Relaxed structures from a DFT study of the etch step HF(g) → F (on 1 Hf) + H (on 1 O) (HF splitting its H-F bond, starting over Hf and O) on hydroxylated monoclinic HfO2(-111), with 2.3 terminal OH and 2.3 bridging OH per nm²

They can include metastable forms and reference structures, such as a clean host or a free molecule. Learned potentials proposed many of the starting structures, and made any amorphous part.

A slab (FH13Hf36O78), relaxed in r2SCAN+rVV10 with the first 45 atoms held:
128
Lattice="11.8704 0 0 -4.9449 11.0328 0 0 0 25" pbc="T T F"
H 5.751 0.775 6.004
H 0.148 4.439 6
H 6.411 8.122 6.001
O 6.536 0.742 6.556
O 0.933 4.409 6.553
O 7.196 8.091 6.554
H 7.313 2.317 6.789
H 1.708 5.995 6.787
H -3.897 9.674 6.787
O 7.827 3.063 7.194
O 2.221 6.74 7.193
O -3.384 10.418 7.194
O 10.59 0.437 7.717
O 4.985 4.115 7.717
O -0.62 7.793 7.717
O 4.18 0.523 7.891
O -1.425 4.201 7.891
O 4.84 7.878 7.891
O 1.743 1.992 8.309
Hf 9.5 2.307 8.263
O 8.008 5.67 8.308
Hf 3.895 5.984 8.263
O 2.403 9.348 8.307
Hf -1.71 9.662 8.263
Hf 6.26 0.164 8.485
O 8.253 0.694 8.528
Hf 3.756 2.563 8.468
Hf 0.655 3.841 8.484
O 2.648 4.372 8.528
Hf -1.849 6.241 8.467
Hf 6.92 7.519 8.484
O -2.957 8.05 8.527
Hf 4.416 9.918 8.467
Hf 0.508 0.409 8.787
Hf 6.774 4.087 8.787
Hf 1.168 7.764 8.787
O 5.817 2.115 9.188
O 0.213 5.793 9.187
O 6.478 9.47 9.187
O -0.555 2.245 9.378
O 5.71 5.923 9.378
O 0.105 9.6 9.378
O 8.502 3.201 9.729
O 2.897 6.879 9.728
O -2.708 10.556 9.728
O 3.706 2.768 10.434
O -1.905 6.45 10.432
O 4.358 10.131 10.444
O 6.627 0.147 10.805
O 1.008 3.829 10.777
O 7.27 7.516 10.801
O 0.207 0.3 10.945
O 6.472 3.973 10.943
O 0.863 7.657 10.938
Hf 5.507 1.975 11.298
Hf -0.113 5.652 11.292
Hf 6.12 9.352 11.331
Hf -0.268 2.281 11.543
Hf 5.997 5.96 11.543
Hf 0.397 9.638 11.547
O 4.229 0.417 11.597
O -1.387 4.094 11.593
O 4.875 7.761 11.611
O 9.634 1.678 11.7
O 4.021 5.359 11.676
O -1.59 9.039 11.674
Hf -2.688 10.867 11.735
Hf 8.513 3.488 11.751
Hf 2.899 7.17 11.753
Hf 8.393 0.097 12.043
Hf 2.758 3.8 11.976
Hf -2.846 7.467 11.972
O 1.772 1.809 12.339
O 8.036 5.474 12.344
O 2.418 9.146 12.371
O 7.245 1.943 12.528
O 1.62 5.623 12.498
O -3.964 9.316 12.526
O 4.549 2.999 12.848
O -1.064 6.677 12.852
O 5.192 10.303 12.906
O -0.262 2.606 13.561
O 5.996 6.228 13.577
O 0.349 9.882 13.584
O 8.8 3.554 13.913
O 3.181 7.172 13.904
O -2.368 10.902 13.883
O 2.433 3.676 14.078
O -3.192 7.342 14.085
O 3.078 11.002 14.146
Hf 1.471 1.709 14.485
Hf 7.737 5.353 14.49
Hf 2.122 9.028 14.513
Hf -3.619 9.33 14.67
O 0.256 0.122 14.834
O 5.587 1.396 14.759
Hf 7.591 1.933 14.81
Hf 4.49 3.218 14.81
O -0.02 5.095 14.764
Hf 1.976 5.608 14.808
Hf -1.123 6.896 14.814
O 6.302 8.728 14.844
Hf -1.264 3.481 15.034
O 6.504 3.775 14.993
Hf 4.987 7.149 15.033
O 0.88 7.46 15.014
Hf 5.141 10.579 15.011
Hf -0.599 10.838 15.044
O 9.654 1.626 15.382
O 4.06 5.252 15.413
O -1.656 8.944 15.45
O 3.252 1.669 15.575
O -2.358 5.361 15.581
O 3.884 8.927 15.552
O 0.419 2.711 16.085
O 6.658 6.329 16.124
O 1.057 10.063 16.107
H 0.935 3.452 16.499
H 1.582 10.81 16.505
H 7.168 6.963 16.642
O 7.322 1.315 16.731
O 1.707 5.011 16.734
O -4.004 9.236 16.889
F 5.678 10.431 16.977
H 7 9.734 17.08
H 8.114 1.24 17.272
H 2.501 4.974 17.274
H -3.321 9.499 17.513

A slab (FH13Hf36O78), relaxed in r2SCAN+rVV10 with the first 45 atoms held:
128
Lattice="11.8704 0 0 -4.9449 11.0328 0 0 0 25" pbc="T T F"
H 5.751 0.775 6.004
H 0.148 4.439 6
H 6.411 8.122 6.001
O 6.536 0.742 6.556
O 0.933 4.409 6.553
O 7.196 8.091 6.554
H 7.313 2.317 6.789
H 1.708 5.995 6.787
H -3.897 9.674 6.787
O 7.827 3.063 7.194
O 2.221 6.74 7.193
O -3.384 10.418 7.194
O 10.59 0.437 7.717
O 4.985 4.115 7.717
O -0.62 7.793 7.717
O 4.18 0.523 7.891
O -1.425 4.201 7.891
O 4.84 7.878 7.891
O 1.743 1.992 8.309
Hf 9.5 2.307 8.263
O 8.008 5.67 8.308
Hf 3.895 5.984 8.263
O 2.403 9.348 8.307
Hf -1.71 9.662 8.263
Hf 6.26 0.164 8.485
O 8.253 0.694 8.528
Hf 3.756 2.563 8.468
Hf 0.655 3.841 8.484
O 2.648 4.372 8.528
Hf -1.849 6.241 8.467
Hf 6.92 7.519 8.484
O -2.957 8.05 8.527
Hf 4.416 9.918 8.467
Hf 0.508 0.409 8.787
Hf 6.774 4.087 8.787
Hf 1.168 7.764 8.787
O 5.817 2.115 9.188
O 0.213 5.793 9.187
O 6.478 9.47 9.187
O -0.555 2.245 9.378
O 5.71 5.923 9.378
O 0.105 9.6 9.378
O 8.502 3.201 9.729
O 2.897 6.879 9.728
O -2.708 10.556 9.728
O 3.695 2.763 10.434
O -1.91 6.424 10.432
O 4.354 10.117 10.431
O 6.613 0.147 10.791
O 0.997 3.822 10.796
O 7.277 7.488 10.783
O 0.204 0.307 10.942
O 6.474 3.975 10.937
O 0.87 7.659 10.936
Hf 5.488 1.98 11.296
Hf -0.112 5.65 11.293
Hf 6.159 9.322 11.277
Hf 5.998 5.943 11.544
Hf 0.39 9.632 11.545
O 4.226 0.415 11.623
Hf -0.274 2.278 11.606
O 4.89 7.761 11.612
O 9.622 1.671 11.679
O -1.377 4.087 11.66
O 4.019 5.358 11.667
Hf 2.909 7.17 11.749
O -1.586 9.043 11.663
Hf -2.705 10.86 11.747
Hf 8.522 3.481 11.76
Hf 8.357 0.116 11.985
Hf 2.748 3.801 11.982
Hf -2.844 7.481 11.967
O 1.763 1.804 12.363
O 8.051 5.445 12.375
O 2.436 9.149 12.365
O 7.237 1.958 12.505
O 1.629 5.631 12.5
O -3.975 9.317 12.479
O 4.542 3.013 12.836
O -1.035 6.708 12.826
O 5.212 10.334 12.818
O 5.985 6.188 13.57
O 0.381 9.874 13.581
O -0.329 2.474 13.651
O 3.204 7.186 13.916
O -2.407 10.871 13.912
O 8.829 3.462 14.021
O -3.177 7.372 14.036
O 2.423 3.669 14.081
O 3.124 11.028 14.094
Hf 1.433 1.678 14.509
Hf 7.742 5.353 14.508
Hf 2.138 9.034 14.506
O 5.592 1.386 14.678
O 6.276 8.685 14.703
Hf 7.534 1.933 14.825
Hf 4.472 3.209 14.797
O -0.003 5.114 14.779
Hf 1.991 5.608 14.821
Hf -1.099 6.951 14.78
Hf -3.599 9.271 14.798
Hf 5.196 10.434 14.766
O 0.244 0.044 15.017
O 6.485 3.773 14.972
Hf 5.006 7.093 15.038
O 0.925 7.472 15.007
Hf -0.61 10.832 15.026
Hf -1.254 3.597 15.204
O 4.066 5.23 15.411
O -1.544 8.947 15.42
O 9.698 1.38 15.53
O -2.342 5.478 15.494
O 3.277 1.652 15.558
O 3.939 8.967 15.569
O 0.516 2.713 16.079
O 6.693 6.368 16.093
O 1.09 10.088 16.093
H 9.787 1.547 16.481
H 7.209 7.121 16.491
H 1.007 3.411 16.57
H 1.588 10.795 16.557
O 7.957 8.654 16.713
O 7.254 1.48 16.762
O 1.737 5.074 16.757
F 9.876 3.349 17.028
H 2.522 5.058 17.31
H -3.148 8.617 17.292
H 7.778 1.806 17.498

A slab (FH13Hf36O78), relaxed in r2SCAN+rVV10 with the first 45 atoms held:
128
Lattice="11.8704 0 0 -4.9449 11.0328 0 0 0 25" pbc="T T F"
H 5.751 0.775 6.004
H 0.148 4.439 6
H 6.411 8.122 6.001
O 6.536 0.742 6.556
O 0.933 4.409 6.553
O 7.196 8.091 6.554
H 7.313 2.317 6.789
H 1.708 5.995 6.787
H -3.897 9.674 6.787
O 7.827 3.063 7.194
O 2.221 6.74 7.193
O -3.384 10.418 7.194
O 10.59 0.437 7.717
O 4.985 4.115 7.717
O -0.62 7.793 7.717
O 4.18 0.523 7.891
O -1.425 4.201 7.891
O 4.84 7.878 7.891
O 1.743 1.992 8.309
Hf 9.5 2.307 8.263
O 8.008 5.67 8.308
Hf 3.895 5.984 8.263
O 2.403 9.348 8.307
Hf -1.71 9.662 8.263
Hf 6.26 0.164 8.485
O 8.253 0.694 8.528
Hf 3.756 2.563 8.468
Hf 0.655 3.841 8.484
O 2.648 4.372 8.528
Hf -1.849 6.241 8.467
Hf 6.92 7.519 8.484
O -2.957 8.05 8.527
Hf 4.416 9.918 8.467
Hf 0.508 0.409 8.787
Hf 6.774 4.087 8.787
Hf 1.168 7.764 8.787
O 5.817 2.115 9.188
O 0.213 5.793 9.187
O 6.478 9.47 9.187
O -0.555 2.245 9.378
O 5.71 5.923 9.378
O 0.105 9.6 9.378
O 8.502 3.201 9.729
O 2.897 6.879 9.728
O -2.708 10.556 9.728
O 3.711 2.77 10.434
O -1.921 6.413 10.433
O 4.354 10.122 10.432
O 6.62 0.166 10.803
O 1.004 3.824 10.785
O 7.262 7.494 10.782
O 0.201 0.298 10.937
O 6.469 3.977 10.932
O 0.862 7.647 10.936
Hf 5.498 1.988 11.303
Hf -0.121 5.652 11.299
Hf 6.146 9.325 11.29
Hf 5.986 5.948 11.541
Hf 0.396 9.632 11.543
O 4.237 0.412 11.62
Hf -0.259 2.266 11.567
O 4.875 7.761 11.632
O 9.628 1.691 11.693
O -1.369 4.083 11.655
O 4.004 5.355 11.672
O -1.581 9.03 11.652
Hf -2.693 10.844 11.739
Hf 8.529 3.511 11.757
Hf 2.893 7.161 11.756
Hf 8.363 0.126 11.991
Hf 2.745 3.788 11.984
Hf -2.85 7.477 11.967
O 1.807 1.787 12.319
O 2.426 9.141 12.344
O 8.008 5.465 12.367
O 7.268 1.999 12.529
O 1.6 5.611 12.526
O -3.974 9.31 12.479
O 4.545 3.013 12.847
O -1.05 6.697 12.842
O 5.199 10.351 12.826
O -0.244 2.429 13.596
O 5.951 6.177 13.585
O 0.363 9.855 13.576
O 3.142 7.179 13.923
O -2.393 10.857 13.904
O -3.189 7.346 14.031
O 2.395 3.639 14.078
O 8.862 3.658 14.086
O 3.047 10.989 14.068
Hf 1.505 1.627 14.477
Hf 7.661 5.405 14.525
Hf 2.122 9.033 14.495
O 5.619 1.39 14.714
O 6.242 8.695 14.69
Hf 7.606 1.941 14.819
Hf 4.489 3.21 14.806
Hf 1.917 5.565 14.822
Hf -1.106 6.974 14.808
Hf -3.64 9.267 14.8
Hf 5.15 10.514 14.785
O -0.178 5.074 14.88
O 0.245 0.046 14.989
O 6.488 3.784 14.999
Hf 4.947 7.138 15.036
O 0.885 7.442 15.018
Hf -0.587 10.834 15.035
Hf -1.206 3.29 15.178
O 9.661 1.443 15.302
O 4.001 5.234 15.391
O -1.563 8.95 15.423
O 3.3 1.642 15.557
O 3.908 8.989 15.567
O -2.572 5.857 15.87
O 0.563 2.602 16.092
O 6.576 6.394 16.123
O 1.082 10.068 16.093
H 1.022 3.353 16.548
H 7.116 7.137 16.512
H 1.604 10.8 16.509
H 9.488 5.211 16.584
O 7.314 1.376 16.731
O 1.691 4.974 16.745
O 7.913 8.661 16.709
F 9.857 3.657 16.974
H 8.07 1.443 17.322
H 2.491 4.958 17.277
H -3.181 8.586 17.271

A slab (FH13Hf36O78), relaxed in r2SCAN+rVV10 with the first 45 atoms held:
128
Lattice="11.8704 0 0 -4.9449 11.0328 0 0 0 25" pbc="T T F"
H 5.751 0.775 6.004
H 0.148 4.439 6
H 6.411 8.122 6.001
O 6.536 0.742 6.556
O 0.933 4.409 6.553
O 7.196 8.091 6.554
H 7.313 2.317 6.789
H 1.708 5.995 6.787
H -3.897 9.674 6.787
O 7.827 3.063 7.194
O 2.221 6.74 7.193
O -3.384 10.418 7.194
O 10.59 0.437 7.717
O 4.985 4.115 7.717
O -0.62 7.793 7.717
O 4.18 0.523 7.891
O -1.425 4.201 7.891
O 4.84 7.878 7.891
O 1.743 1.992 8.309
Hf 9.5 2.307 8.263
O 8.008 5.67 8.308
Hf 3.895 5.984 8.263
O 2.403 9.348 8.307
Hf -1.71 9.662 8.263
Hf 6.26 0.164 8.485
O 8.253 0.694 8.528
Hf 3.756 2.563 8.468
Hf 0.655 3.841 8.484
O 2.648 4.372 8.528
Hf -1.849 6.241 8.467
Hf 6.92 7.519 8.484
O -2.957 8.05 8.527
Hf 4.416 9.918 8.467
Hf 0.508 0.409 8.787
Hf 6.774 4.087 8.787
Hf 1.168 7.764 8.787
O 5.817 2.115 9.188
O 0.213 5.793 9.187
O 6.478 9.47 9.187
O -0.555 2.245 9.378
O 5.71 5.923 9.378
O 0.105 9.6 9.378
O 8.502 3.201 9.729
O 2.897 6.879 9.728
O -2.708 10.556 9.728
O 3.695 2.769 10.435
O -1.91 6.422 10.43
O 4.355 10.121 10.431
O 6.614 0.15 10.79
O 1 3.821 10.798
O 7.276 7.487 10.781
O 0.204 0.307 10.942
O 6.473 3.975 10.938
O 0.87 7.659 10.937
Hf 5.487 1.982 11.296
Hf -0.108 5.649 11.291
Hf 6.158 9.322 11.277
Hf 5.997 5.945 11.546
Hf 0.392 9.634 11.544
O 4.226 0.414 11.616
Hf -0.273 2.279 11.608
O 4.888 7.762 11.605
O 9.625 1.672 11.683
O -1.375 4.086 11.66
O 4.019 5.36 11.675
O -1.584 9.039 11.666
Hf -2.704 10.857 11.744
Hf 8.522 3.481 11.76
Hf 2.908 7.171 11.751
Hf 8.357 0.117 11.985
Hf 2.748 3.803 11.991
Hf -2.845 7.479 11.963
O 1.766 1.801 12.36
O 8.052 5.443 12.373
O 2.438 9.153 12.363
O 7.238 1.959 12.505
O 1.627 5.633 12.503
O -3.975 9.316 12.477
O 4.536 3.007 12.838
O -1.039 6.695 12.822
O 5.212 10.333 12.819
O 5.997 6.211 13.568
O 0.385 9.884 13.578
O -0.319 2.48 13.657
O 3.205 7.2 13.92
O -2.402 10.867 13.908
O 8.837 3.463 14.023
O -3.175 7.374 14.032
O 8.075 0 14.095
O 2.412 3.663 14.094
Hf 1.45 1.668 14.497
Hf 7.741 5.355 14.505
Hf 2.142 9.039 14.505
O 5.597 1.382 14.684
O 6.276 8.687 14.707
Hf 7.536 1.934 14.825
Hf 4.473 3.207 14.799
O 0.005 5.121 14.826
Hf 2.012 5.621 14.837
Hf -1.101 6.954 14.769
Hf -3.6 9.27 14.797
Hf 5.199 10.436 14.767
O 0.247 0.043 15.01
O 6.49 3.772 14.963
Hf 5.006 7.093 15.047
O 0.915 7.483 14.98
Hf -0.606 10.831 15.029
Hf -1.249 3.601 15.203
O 4.087 5.211 15.344
O -1.543 8.945 15.42
O 9.706 1.393 15.539
O -2.344 5.478 15.492
O 3.276 1.642 15.561
O 3.943 8.975 15.571
O 0.532 2.693 16.081
O 6.696 6.365 16.094
O 1.09 10.084 16.099
H 9.792 1.541 16.493
H 7.211 7.117 16.495
H 1.589 10.792 16.561
H 1.048 3.264 16.669
O 7.96 8.656 16.713
O 7.262 1.483 16.764
O 1.901 5.363 16.815
F 9.955 3.375 17.054
H 1.123 5.607 17.321
H -3.143 8.623 17.29
H 7.771 1.806 17.511
